Relaxed structures from a DFT study of these cases:
- MoF6 adsorbed on a full inhibitor layer of 3-hexyne (bound by hexyne → C6H9* + ½ H2; 3.4 per nm²) on bare W(110)
- the reaction MoF6 → MoF5* + F* at a full inhibitor layer of 3-hexyne (bound by hexyne → C6H9* + ½ H2; 3.4 per nm²) on bare W(110)
- MoF6 adsorbed on a full inhibitor layer of 3-hexyne (bound by hexyne → C6H9* + ½ H2; 3.4 per nm²), less one molecule per cell, on bare W(110)
- the reaction MoF6 → MoF5* + F* at a full inhibitor layer of 3-hexyne (bound by hexyne → C6H9* + ½ H2; 3.4 per nm²), less one molecule per cell, on bare W(110)

They can include metastable forms and reference structures, such as a clean host or a free molecule. Learned potentials proposed many of the starting structures, and made any amorphous part.

A slab (C24F6H36MoW84), relaxed in r2SCAN+rVV10 with the first 42 atoms held:
151
Lattice="12.9382 0 0 -5.9863 11.47 0 0 0 25" pbc="T T F"
W 3.862 0.273 6
W 11.586 0.819 6
W 6.373 1.365 6
W 1.159 1.912 6
W 8.883 2.458 6
W 3.669 3.004 6
W -1.545 3.55 6
W 6.179 4.096 6
W 0.965 4.643 6
W 8.69 5.189 6
W 3.476 5.735 6
W -1.738 6.281 6
W 5.986 6.827 6
W 0.772 7.374 6
W 8.497 7.92 6
W 3.283 8.466 6
W -1.931 9.012 6
W 5.793 9.558 6
W 0.579 10.104 6
W -4.635 10.651 6
W 3.09 11.197 6
W 0 0 8.235
W 7.724 0.546 8.235
W 2.51 1.092 8.235
W 10.235 1.639 8.235
W 5.021 2.185 8.235
W -0.193 2.731 8.235
W 7.531 3.277 8.235
W 2.317 3.823 8.235
W 10.042 4.37 8.235
W 4.828 4.916 8.235
W -0.386 5.462 8.235
W 7.338 6.008 8.235
W 2.124 6.554 8.235
W -3.09 7.101 8.235
W 4.635 7.647 8.235
W -0.579 8.193 8.235
W 7.145 8.739 8.235
W 1.931 9.285 8.235
W -3.283 9.832 8.235
W 4.441 10.378 8.235
W -0.772 10.924 8.235
W 6.366 1.375 10.439
W 3.67 3.024 10.45
W -4.631 10.639 10.448
W 3.855 0.274 10.477
W 11.564 0.802 10.488
W 1.16 1.911 10.486
W 8.884 2.439 10.452
W -1.539 3.555 10.467
W 6.175 4.088 10.486
W 0.976 4.659 10.491
W 8.691 5.183 10.468
W 3.478 5.737 10.469
W -1.733 6.299 10.451
W 5.99 6.825 10.492
W 0.775 7.38 10.489
W 8.514 7.92 10.454
W 3.305 8.468 10.512
W -1.938 8.999 10.484
W 5.81 9.563 10.472
W 0.561 10.098 10.468
W 3.073 11.185 10.473
W 7.716 0.526 12.62
W 2.514 1.083 12.621
W 7.544 3.272 12.646
W 10.037 4.36 12.588
W -0.395 5.456 12.64
W -3.11 7.038 12.643
W 7.124 8.761 12.625
W -0.764 10.912 12.587
W 0.036 0.059 12.704
W 10.202 1.675 12.65
W 5.001 2.147 12.698
W -0.205 2.739 12.675
W 2.33 3.81 12.676
W 4.833 4.918 12.682
W 7.341 5.994 12.661
W 4.668 7.664 12.704
W -0.584 8.206 12.733
W -3.286 9.834 12.68
W 2.194 6.569 12.757
W 1.871 9.265 12.751
W 4.446 10.386 12.761
C 9.371 0.429 14.224
C 5.809 3.48 14.167
C 0.583 4.002 14.207
C 6.614 4.656 14.218
C 1.208 5.276 14.151
C 6.241 10.183 14.169
C 2.73 10.635 14.171
C 5.533 8.956 14.276
F -3.085 7.029 14.779
F -0.91 8.241 14.835
F -3.119 9.565 14.761
C 5.227 2.384 14.93
C 6.748 11.31 14.93
C 1.819 6.267 14.997
C 2.105 9.615 14.974
H 11.929 0.472 15.278
H -0.282 2.403 15.349
H 3.242 3.137 15.34
H 7.514 6.278 15.314
H 1.137 7.053 15.312
H 2.777 8.832 15.31
H 5.959 1.701 15.351
H 10.444 1.903 15.366
H 1.895 0.042 15.529
C 9.686 1.124 15.544
H 8.03 2.502 15.509
C 0.17 3.387 15.535
C 7.24 5.225 15.489
H 4.639 7.484 15.549
H 8.201 4.719 15.628
C 5.362 8.301 15.639
H 0.296 10.639 15.601
H -1.688 4.478 15.722
H 3.637 5.309 15.659
C 4.021 2.543 15.824
H 6.32 7.823 15.865
C -5.063 11.248 15.946
C 1.065 9.97 16.001
H 3.599 1.56 16.051
H 1.075 3.18 16.118
C 2.781 5.844 16.073
Mo -2.44 8.309 16.144
H 10.14 0.401 16.228
C 8.487 1.79 16.201
C -0.791 4.268 16.316
H 0.571 9.079 16.383
H -4.962 10.257 16.392
H 7.729 1.063 16.487
H -0.336 5.225 16.564
H 3.146 6.708 16.633
H 4.068 9.745 16.642
H 5.442 5.578 16.665
H 0.714 0.485 16.752
H 4.266 3.027 16.779
C 6.419 5.109 16.764
H 2.298 5.18 16.802
C 4.999 9.206 16.812
H 1.524 10.464 16.867
H 6.266 4.059 17.022
F -4.117 8.198 16.98
H 5.789 9.931 17.004
H 8.798 2.336 17.095
F -1.806 9.761 17.124
H -1.1 3.787 17.247
F -1.647 7.045 17.263
H 6.949 5.593 17.587
H 4.878 8.601 17.713

A slab (C24F6H36MoW84), relaxed in r2SCAN+rVV10 with the first 42 atoms held:
151
Lattice="12.9382 0 0 -5.9863 11.47 0 0 0 25" pbc="T T F"
W 3.862 0.273 6
W 11.586 0.819 6
W 6.373 1.365 6
W 1.159 1.912 6
W 8.883 2.458 6
W 3.669 3.004 6
W -1.545 3.55 6
W 6.179 4.096 6
W 0.965 4.643 6
W 8.69 5.189 6
W 3.476 5.735 6
W -1.738 6.281 6
W 5.986 6.827 6
W 0.772 7.374 6
W 8.497 7.92 6
W 3.283 8.466 6
W -1.931 9.012 6
W 5.793 9.558 6
W 0.579 10.104 6
W -4.635 10.651 6
W 3.09 11.197 6
W 0 0 8.235
W 7.724 0.546 8.235
W 2.51 1.092 8.235
W 10.235 1.639 8.235
W 5.021 2.185 8.235
W -0.193 2.731 8.235
W 7.531 3.277 8.235
W 2.317 3.823 8.235
W 10.042 4.37 8.235
W 4.828 4.916 8.235
W -0.386 5.462 8.235
W 7.338 6.008 8.235
W 2.124 6.554 8.235
W -3.09 7.101 8.235
W 4.635 7.647 8.235
W -0.579 8.193 8.235
W 7.145 8.739 8.235
W 1.931 9.285 8.235
W -3.283 9.832 8.235
W 4.441 10.378 8.235
W -0.772 10.924 8.235
W -4.643 10.687 10.449
W 3.858 0.265 10.493
W 11.548 0.812 10.486
W 6.358 1.352 10.462
W 1.14 1.927 10.469
W 8.879 2.443 10.451
W 3.659 2.985 10.467
W -1.552 3.568 10.468
W 6.174 4.082 10.484
W 0.976 4.65 10.481
W 8.694 5.194 10.476
W 3.49 5.724 10.463
W -1.725 6.31 10.455
W 5.999 6.824 10.488
W 0.798 7.365 10.463
W 8.519 7.933 10.456
W 3.318 8.465 10.5
W -1.926 9.014 10.458
W 5.808 9.566 10.458
W 0.567 10.082 10.48
W 3.064 11.185 10.47
W 7.709 0.511 12.63
W 10.18 1.698 12.645
W 7.567 3.275 12.643
W 10.035 4.386 12.598
W -0.389 5.428 12.645
W 7.091 8.752 12.617
W -3.371 9.863 12.621
W 0.024 0.065 12.656
W 5.009 2.146 12.686
W -0.232 2.754 12.668
W 2.325 3.798 12.65
W 4.857 4.912 12.672
W 7.353 6.004 12.656
W 2.21 6.573 12.709
W -3.086 7.103 12.692
W 4.674 7.655 12.69
W -0.513 8.146 12.693
W 1.909 9.272 12.736
W 4.432 10.398 12.75
W -0.793 10.866 12.744
W 2.509 1.117 12.839
C 5.872 3.458 14.146
C 1.306 5.248 14.114
C 9.356 0.44 14.236
C 0.592 4.018 14.203
C 6.639 4.659 14.206
C 6.151 10.266 14.176
C 2.785 10.611 14.191
C 5.544 8.979 14.254
F 2.525 0.975 14.704
Mo -2.015 8.987 14.664
F -3.786 9.879 14.717
F -3.072 7.254 14.819
F -0.433 7.784 14.818
F -1.061 10.781 14.847
C 5.302 2.377 14.927
C 6.62 11.386 14.95
H 11.832 0.661 15.025
C 1.963 6.221 14.951
C 2.177 9.599 15.002
H 2.802 8.729 15.171
H 6.029 1.642 15.259
H 7.481 6.277 15.347
H 1.307 6.995 15.327
H 10.452 1.87 15.423
H 5.007 7.261 15.389
H -0.285 2.515 15.469
H 3.341 3.089 15.513
H 8.3 4.761 15.523
C 7.298 5.201 15.475
H 3.819 5.252 15.51
C 9.683 1.098 15.575
H 8.049 2.499 15.566
C 0.172 3.505 15.573
C 5.28 8.306 15.585
H -1.707 4.578 15.667
C 4.211 2.593 15.945
C 2.981 5.78 15.968
H 0.691 10.797 16.03
H 7.409 8.172 16.075
H 4.405 8.766 16.057
H 10.122 0.344 16.239
C 8.502 1.779 16.249
H 1.071 3.351 16.179
C 1.306 9.916 16.186
C -5.506 11.426 16.222
H 1.013 0.902 16.296
H 3.886 1.633 16.341
C -0.798 4.453 16.268
H -4.78 10.633 16.34
H -0.362 5.445 16.403
H 0.638 9.093 16.44
H 3.368 6.638 16.519
H 7.739 1.065 16.552
C 6.45 8.354 16.566
F -2.035 9.016 16.61
H 2.534 5.104 16.708
H 4.561 3.205 16.781
C 6.586 4.944 16.794
H 5.578 5.357 16.808
H 6.519 3.874 16.985
H 6.511 9.328 17.04
H 8.84 2.319 17.137
H 1.945 10.096 17.061
H 6.733 11.392 17.068
H -1.084 4.065 17.248
H 6.312 7.61 17.35
H 7.155 5.398 17.608

A slab (C24F6H36MoW84, net moment 1.9 μB), relaxed in r2SCAN+rVV10 with the first 42 atoms held:
151
Lattice="12.9382 0 0 -5.9863 11.47 0 0 0 25" pbc="T T F"
W 3.862 0.273 6
W 11.586 0.819 6
W 6.373 1.365 6
W 1.159 1.912 6
W 8.883 2.458 6
W 3.669 3.004 6
W -1.545 3.55 6
W 6.179 4.096 6
W 0.965 4.643 6
W 8.69 5.189 6
W 3.476 5.735 6
W -1.738 6.281 6
W 5.986 6.827 6
W 0.772 7.374 6
W 8.497 7.92 6
W 3.283 8.466 6
W -1.931 9.012 6
W 5.793 9.558 6
W 0.579 10.104 6
W -4.635 10.651 6
W 3.09 11.197 6
W 0 0 8.235
W 7.724 0.546 8.235
W 2.51 1.092 8.235
W 10.235 1.639 8.235
W 5.021 2.185 8.235
W -0.193 2.731 8.235
W 7.531 3.277 8.235
W 2.317 3.823 8.235
W 10.042 4.37 8.235
W 4.828 4.916 8.235
W -0.386 5.462 8.235
W 7.338 6.008 8.235
W 2.124 6.554 8.235
W -3.09 7.101 8.235
W 4.635 7.647 8.235
W -0.579 8.193 8.235
W 7.145 8.739 8.235
W 1.931 9.285 8.235
W -3.283 9.832 8.235
W 4.441 10.378 8.235
W -0.772 10.924 8.235
W 6.365 1.375 10.438
W 3.67 3.023 10.45
W -4.632 10.639 10.447
W 3.853 0.27 10.478
W 11.562 0.804 10.487
W 1.16 1.911 10.487
W 8.883 2.44 10.451
W -1.539 3.555 10.467
W 6.176 4.088 10.486
W 0.977 4.658 10.49
W 8.693 5.186 10.47
W 3.48 5.737 10.468
W -1.732 6.302 10.451
W 5.991 6.825 10.493
W 0.776 7.38 10.488
W 8.515 7.923 10.456
W 3.306 8.467 10.511
W -1.94 8.997 10.481
W 5.809 9.565 10.47
W 0.56 10.096 10.468
W 3.073 11.185 10.472
W 7.714 0.527 12.618
W 2.513 1.081 12.616
W 10.2 1.676 12.65
W 7.543 3.272 12.645
W 10.039 4.362 12.583
W -0.385 5.453 12.634
W 7.12 8.769 12.624
W -0.766 10.905 12.581
W 0.03 0.063 12.702
W 5.001 2.146 12.699
W -0.204 2.74 12.678
W 2.334 3.808 12.678
W 4.834 4.919 12.68
W 7.346 5.998 12.659
W -3.101 7.048 12.656
W 4.668 7.666 12.704
W -0.585 8.201 12.74
W 1.868 9.262 12.748
W -3.288 9.824 12.699
W 2.199 6.566 12.757
W 4.442 10.389 12.759
C 9.365 0.428 14.222
C 5.809 3.483 14.166
C 0.582 4.005 14.208
C 6.615 4.658 14.211
C 1.21 5.277 14.151
C 6.24 10.188 14.169
C 2.727 10.633 14.168
C 5.531 8.962 14.274
F -3.143 9.663 14.744
F -3.071 6.936 14.75
F -0.873 8.167 14.827
C 5.226 2.389 14.93
C 6.735 11.322 14.927
C 1.819 6.268 14.996
C 2.097 9.615 14.97
H 11.908 0.48 15.264
H -0.29 2.408 15.347
H 3.237 3.137 15.338
H 7.525 6.287 15.291
H 1.136 7.054 15.306
H 2.768 8.831 15.308
H 5.957 1.705 15.351
H 10.435 1.905 15.365
C 9.677 1.125 15.541
H 8.025 2.508 15.506
C 0.155 3.395 15.534
C 7.245 5.236 15.474
H 4.629 7.488 15.54
H 1.866 0.128 15.554
H 8.206 4.73 15.617
C 5.356 8.302 15.633
H 0.277 10.628 15.586
H -1.714 4.476 15.693
H 3.63 5.304 15.673
C 4.02 2.551 15.824
H 6.313 7.822 15.858
C 1.05 9.966 15.991
C -5.083 11.28 15.954
H 3.606 1.568 16.062
H 1.054 3.194 16.128
C 2.775 5.847 16.079
Mo -2.44 8.3 16.145
H 10.13 0.402 16.227
C 8.477 1.791 16.196
C -0.82 4.278 16.296
H 0.561 9.075 16.375
H -4.941 10.283 16.37
H 7.716 1.063 16.475
H -0.381 5.244 16.543
H 5.449 5.602 16.65
H 3.141 6.712 16.635
H 4.06 9.739 16.649
H 0.654 0.486 16.776
H 4.267 3.045 16.773
C 6.426 5.133 16.752
H 2.283 5.192 16.809
F -4.2 8.167 16.779
C 4.996 9.205 16.809
H 1.502 10.467 16.856
H 6.273 4.086 17.019
H 5.785 9.933 16.994
H 8.786 2.33 17.094
H -1.135 3.803 17.227
F -1.75 9.686 17.199
F -1.617 7.048 17.311
H 6.958 5.625 17.568
H 4.887 8.599 17.711

A slab (C24F6H36MoW84, net moment 0.9 μB), relaxed in r2SCAN+rVV10 with the first 42 atoms held:
151
Lattice="12.9382 0 0 -5.9863 11.47 0 0 0 25" pbc="T T F"
W 3.862 0.273 6
W 11.586 0.819 6
W 6.373 1.365 6
W 1.159 1.912 6
W 8.883 2.458 6
W 3.669 3.004 6
W -1.545 3.55 6
W 6.179 4.096 6
W 0.965 4.643 6
W 8.69 5.189 6
W 3.476 5.735 6
W -1.738 6.281 6
W 5.986 6.827 6
W 0.772 7.374 6
W 8.497 7.92 6
W 3.283 8.466 6
W -1.931 9.012 6
W 5.793 9.558 6
W 0.579 10.104 6
W -4.635 10.651 6
W 3.09 11.197 6
W 0 0 8.235
W 7.724 0.546 8.235
W 2.51 1.092 8.235
W 10.235 1.639 8.235
W 5.021 2.185 8.235
W -0.193 2.731 8.235
W 7.531 3.277 8.235
W 2.317 3.823 8.235
W 10.042 4.37 8.235
W 4.828 4.916 8.235
W -0.386 5.462 8.235
W 7.338 6.008 8.235
W 2.124 6.554 8.235
W -3.09 7.101 8.235
W 4.635 7.647 8.235
W -0.579 8.193 8.235
W 7.145 8.739 8.235
W 1.931 9.285 8.235
W -3.283 9.832 8.235
W 4.441 10.378 8.235
W -0.772 10.924 8.235
W 8.878 2.442 10.448
W 3.858 0.265 10.491
W 11.548 0.811 10.485
W 6.357 1.352 10.46
W 1.14 1.927 10.471
W 3.659 2.985 10.465
W -1.551 3.567 10.468
W 6.174 4.083 10.484
W 0.976 4.652 10.481
W 8.694 5.193 10.474
W 3.491 5.724 10.463
W -1.725 6.309 10.455
W 6 6.824 10.488
W 0.795 7.366 10.468
W 8.52 7.932 10.455
W 3.318 8.465 10.498
W -1.927 9.014 10.461
W 5.809 9.566 10.457
W 0.567 10.081 10.478
W -4.639 10.684 10.455
W 3.064 11.186 10.469
W 7.707 0.509 12.629
W 10.178 1.695 12.645
W 7.566 3.272 12.637
W 2.327 3.8 12.646
W 10.033 4.386 12.595
W -0.392 5.433 12.648
W 7.095 8.755 12.616
W -3.366 9.863 12.631
W 0.019 0.067 12.657
W 5.007 2.146 12.683
W -0.236 2.757 12.667
W 4.858 4.91 12.671
W 7.352 6.002 12.657
W 2.214 6.57 12.707
W -3.092 7.094 12.692
W 4.677 7.657 12.69
W -0.515 8.153 12.699
W 1.908 9.272 12.734
W 4.429 10.398 12.748
W -0.792 10.873 12.747
W 2.507 1.119 12.836
C 5.88 3.449 14.145
C 1.313 5.248 14.112
C 9.355 0.437 14.236
C 0.6 4.017 14.198
C 6.643 4.653 14.205
C 6.152 10.261 14.172
C 2.778 10.611 14.19
C 5.54 8.977 14.251
F 2.51 1.01 14.702
Mo -2.014 8.961 14.705
F -3.776 9.906 14.71
F -3.073 7.208 14.812
F -0.423 7.727 14.799
F -1.054 10.791 14.828
C 5.313 2.366 14.925
C 1.978 6.213 14.95
C 6.618 11.383 14.947
H 11.824 0.651 15.03
C 2.178 9.591 14.997
H 6.039 1.623 15.24
H 2.813 8.728 15.166
H 7.495 6.27 15.341
H 1.328 6.992 15.328
H 10.444 1.868 15.428
H -0.297 2.511 15.441
H 4.997 7.265 15.39
H 3.362 3.078 15.543
H 8.308 4.752 15.516
H 3.835 5.239 15.5
C 7.308 5.195 15.47
C 9.68 1.091 15.577
H 8.043 2.489 15.587
C 0.184 3.488 15.561
C 5.282 8.307 15.584
H -1.664 4.61 15.699
C 4.234 2.571 15.956
C 2.994 5.76 15.963
H 7.417 8.183 16.045
H 0.677 10.767 16.028
H 4.416 8.774 16.064
H 10.126 0.335 16.235
H 1.087 3.297 16.152
C 1.296 9.888 16.177
C -5.509 11.419 16.22
H 1.016 0.891 16.297
H 3.909 1.607 16.339
C 8.497 1.758 16.259
C -0.756 4.441 16.29
H -4.788 10.621 16.337
H 0.633 9.056 16.415
H 7.734 1.037 16.548
H -0.291 5.415 16.451
H 3.379 6.611 16.527
C 6.464 8.344 16.552
F -2.027 8.976 16.639
H 2.548 5.073 16.692
H 4.598 3.166 16.8
C 6.599 4.941 16.792
H 5.59 5.351 16.808
H 6.536 3.871 16.986
H 6.521 9.307 17.049
H 1.925 10.06 17.061
H 6.728 11.386 17.065
H 8.831 2.283 17.157
H -1.047 4.032 17.259
H 6.343 7.581 17.32
H 7.169 5.398 17.603

A slab (C24F6H36MoW84), relaxed in r2SCAN+rVV10 with the first 42 atoms held:
151
Lattice="12.9382 0 0 -5.9863 11.47 0 0 0 25" pbc="T T F"
W 3.862 0.273 6
W 11.586 0.819 6
W 6.373 1.365 6
W 1.159 1.912 6
W 8.883 2.458 6
W 3.669 3.004 6
W -1.545 3.55 6
W 6.179 4.096 6
W 0.965 4.643 6
W 8.69 5.189 6
W 3.476 5.735 6
W -1.738 6.281 6
W 5.986 6.827 6
W 0.772 7.374 6
W 8.497 7.92 6
W 3.283 8.466 6
W -1.931 9.012 6
W 5.793 9.558 6
W 0.579 10.104 6
W -4.635 10.651 6
W 3.09 11.197 6
W 0 0 8.235
W 7.724 0.546 8.235
W 2.51 1.092 8.235
W 10.235 1.639 8.235
W 5.021 2.185 8.235
W -0.193 2.731 8.235
W 7.531 3.277 8.235
W 2.317 3.823 8.235
W 10.042 4.37 8.235
W 4.828 4.916 8.235
W -0.386 5.462 8.235
W 7.338 6.008 8.235
W 2.124 6.554 8.235
W -3.09 7.101 8.235
W 4.635 7.647 8.235
W -0.579 8.193 8.235
W 7.145 8.739 8.235
W 1.931 9.285 8.235
W -3.283 9.832 8.235
W 4.441 10.378 8.235
W -0.772 10.924 8.235
W 6.362 1.363 10.44
W 3.671 3.025 10.431
W -4.641 10.645 10.447
W 3.85 0.264 10.492
W 11.554 0.806 10.489
W 1.158 1.913 10.479
W 8.88 2.443 10.461
W -1.542 3.548 10.464
W 6.174 4.092 10.488
W 0.974 4.658 10.489
W 8.685 5.169 10.488
W 3.482 5.736 10.464
W -1.725 6.297 10.459
W 5.993 6.827 10.494
W 0.78 7.376 10.479
W 8.516 7.924 10.465
W 3.313 8.469 10.502
W -1.93 9.023 10.467
W 5.812 9.564 10.474
W 0.565 10.084 10.486
W 3.069 11.183 10.468
W 7.676 0.499 12.629
W 2.498 1.138 12.599
W 10.178 1.696 12.643
W 10.015 4.332 12.628
W -0.383 5.434 12.646
W -3.024 7.108 12.568
W 7.122 8.753 12.632
W 0.029 0.077 12.671
W 4.982 2.155 12.662
W -0.228 2.75 12.678
W 7.498 3.226 12.659
W 2.326 3.795 12.651
W 4.867 4.919 12.682
W 7.323 5.967 12.713
W 2.212 6.58 12.727
W 4.684 7.658 12.702
W 1.911 9.263 12.739
W -3.344 9.808 12.744
W -0.776 10.938 12.676
W -0.576 8.161 12.783
W 4.436 10.393 12.755
F 9.147 5.783 14.037
C 1.305 5.24 14.116
C 9.362 0.437 14.22
C 5.779 3.438 14.167
C 0.585 4.016 14.206
C 6.194 10.242 14.156
C 2.749 10.63 14.168
C 6.568 4.624 14.29
C 5.559 8.975 14.275
F -2.104 10.846 14.438
Mo -2.15 8.757 14.83
F -4.081 9.358 14.762
C 5.163 2.329 14.893
F -0.372 7.841 14.881
C 6.711 11.364 14.919
C 1.96 6.217 14.954
C 2.131 9.611 14.974
H 11.89 0.561 15.185
H 5.883 1.625 15.303
H 3.179 3.089 15.307
H 1.302 6.98 15.347
H 2.795 8.804 15.269
H 10.425 1.883 15.415
H -0.313 2.508 15.449
H 8.013 2.498 15.493
H 3.823 5.257 15.483
C 9.656 1.11 15.558
C 0.16 3.49 15.57
C 7.108 5.086 15.648
H 7.256 6.169 15.629
H 4.899 7.401 15.585
H 1.829 0.025 15.654
H -1.702 4.599 15.69
H 8.12 4.68 15.736
F -2.751 7.199 15.698
C 5.479 8.326 15.652
H 0.393 10.698 15.68
C 3.942 2.46 15.771
H 3.51 1.47 15.937
H 6.506 8.01 15.87
C 2.984 5.768 15.959
C 1.139 9.983 16.04
C -5.174 11.359 16.016
H 10.081 0.366 16.239
C 8.447 1.78 16.192
H 1.058 3.312 16.172
C -0.794 4.442 16.281
H -0.34 5.423 16.434
H 0.606 9.119 16.423
H 7.678 1.058 16.458
H 3.366 6.621 16.523
F -1.782 9.538 16.564
H -5.171 10.434 16.596
H 0.598 0.713 16.701
H 2.551 5.076 16.693
H 3.96 9.502 16.699
H 4.174 2.884 16.755
C 4.994 9.182 16.817
C 6.324 4.696 16.892
H 5.312 5.096 16.889
H 5.613 10.071 16.932
H 1.654 10.444 16.893
H 6.261 3.613 16.994
H 8.743 2.32 17.095
H -1.085 4.043 17.255
H 5.064 8.606 17.742
H 6.838 5.088 17.772

A slab (C24F6H36MoW84, net moment 0.8 μB), relaxed in r2SCAN+rVV10 with the first 42 atoms held:
151
Lattice="12.9382 0 0 -5.9863 11.47 0 0 0 25" pbc="T T F"
W 3.862 0.273 6
W 11.586 0.819 6
W 6.373 1.365 6
W 1.159 1.912 6
W 8.883 2.458 6
W 3.669 3.004 6
W -1.545 3.55 6
W 6.179 4.096 6
W 0.965 4.643 6
W 8.69 5.189 6
W 3.476 5.735 6
W -1.738 6.281 6
W 5.986 6.827 6
W 0.772 7.374 6
W 8.497 7.92 6
W 3.283 8.466 6
W -1.931 9.012 6
W 5.793 9.558 6
W 0.579 10.104 6
W -4.635 10.651 6
W 3.09 11.197 6
W 0 0 8.235
W 7.724 0.546 8.235
W 2.51 1.092 8.235
W 10.235 1.639 8.235
W 5.021 2.185 8.235
W -0.193 2.731 8.235
W 7.531 3.277 8.235
W 2.317 3.823 8.235
W 10.042 4.37 8.235
W 4.828 4.916 8.235
W -0.386 5.462 8.235
W 7.338 6.008 8.235
W 2.124 6.554 8.235
W -3.09 7.101 8.235
W 4.635 7.647 8.235
W -0.579 8.193 8.235
W 7.145 8.739 8.235
W 1.931 9.285 8.235
W -3.283 9.832 8.235
W 4.441 10.378 8.235
W -0.772 10.924 8.235
W 6.37 1.363 10.449
W 8.883 2.445 10.448
W 3.672 3.01 10.448
W -4.662 10.668 10.424
W 3.855 0.285 10.485
W 11.55 0.811 10.485
W 1.155 1.922 10.484
W -1.544 3.569 10.482
W 6.18 4.089 10.485
W 0.984 4.65 10.477
W 8.702 5.197 10.496
W 3.484 5.728 10.466
W -1.736 6.311 10.491
W 5.996 6.825 10.488
W 0.78 7.367 10.485
W 8.514 7.929 10.451
W 3.308 8.461 10.5
W -1.927 9.008 10.47
W 5.8 9.563 10.458
W 0.572 10.083 10.469
W 3.069 11.185 10.47
W 7.739 0.525 12.621
W 7.558 3.291 12.647
W 10.015 4.347 12.613
W 7.106 8.761 12.624
W -3.357 9.864 12.576
W 0.013 0.052 12.666
W 2.548 1.108 12.681
W 10.21 1.696 12.655
W 5.016 2.153 12.688
W -0.193 2.72 12.667
W 2.336 3.781 12.657
W 4.842 4.909 12.676
W -0.339 5.431 12.658
W 7.324 6.008 12.663
W 2.19 6.551 12.738
W 4.666 7.655 12.688
W -0.528 8.188 12.726
W 1.902 9.259 12.734
W -0.726 10.902 12.683
W -3.178 7.212 12.768
W 4.438 10.386 12.753
F -2.024 5.515 14.095
C 9.371 0.417 14.227
C 5.829 3.48 14.165
C 0.64 3.958 14.221
C 6.625 4.662 14.226
C 1.27 5.237 14.158
C 6.142 10.227 14.169
C 2.768 10.603 14.188
C 5.537 8.943 14.254
F -3.323 11.112 14.371
Mo -2.087 9.248 14.683
F -0.659 7.826 14.831
F -0.886 10.892 14.77
C 5.274 2.358 14.905
F -3.272 7.54 14.86
C 1.901 6.212 14.999
C 2.181 9.567 14.994
C 6.726 11.272 14.961
H 12.007 0.584 15.203
H 2.845 8.727 15.167
H 6.016 1.655 15.273
H 10.468 1.895 15.342
H 7.583 6.235 15.349
H 1.238 7.005 15.33
H 3.297 3.076 15.386
H 4.702 7.375 15.434
C 9.727 1.103 15.54
H -0.132 2.375 15.462
C 7.27 5.191 15.506
H 8.037 2.441 15.578
C 0.31 3.368 15.591
H 8.215 4.651 15.628
H 3.736 5.242 15.603
C 5.372 8.23 15.585
C 4.081 2.454 15.822
H 6.348 7.787 15.807
H 3.672 1.454 15.988
C 2.894 5.781 16.042
H -4.731 10.07 16.021
H 1.262 3.19 16.105
H -1.613 4.271 16.051
H 0.717 10.746 16.083
C -5.254 11.023 16.098
H 1.485 0.336 16.186
H 10.218 0.378 16.196
C 8.545 1.745 16.25
C 1.298 9.837 16.184
H 0.602 9.018 16.371
C -0.601 4.233 16.456
H -0.236 5.26 16.517
H 7.822 0.999 16.578
H 3.275 6.639 16.597
F -2.377 9.518 16.579
H 4.034 9.632 16.588
H 5.503 5.592 16.716
H 4.34 2.875 16.802
H 2.428 5.114 16.779
C 6.455 5.069 16.785
C 4.926 9.046 16.793
H 6.249 4.02 17.004
H 7.13 11.022 17.043
H 8.887 2.301 17.125
H 5.713 9.721 17.115
H 1.923 9.932 17.082
H -0.65 3.825 17.468
H 7.015 5.489 17.622
H 4.705 8.376 17.627
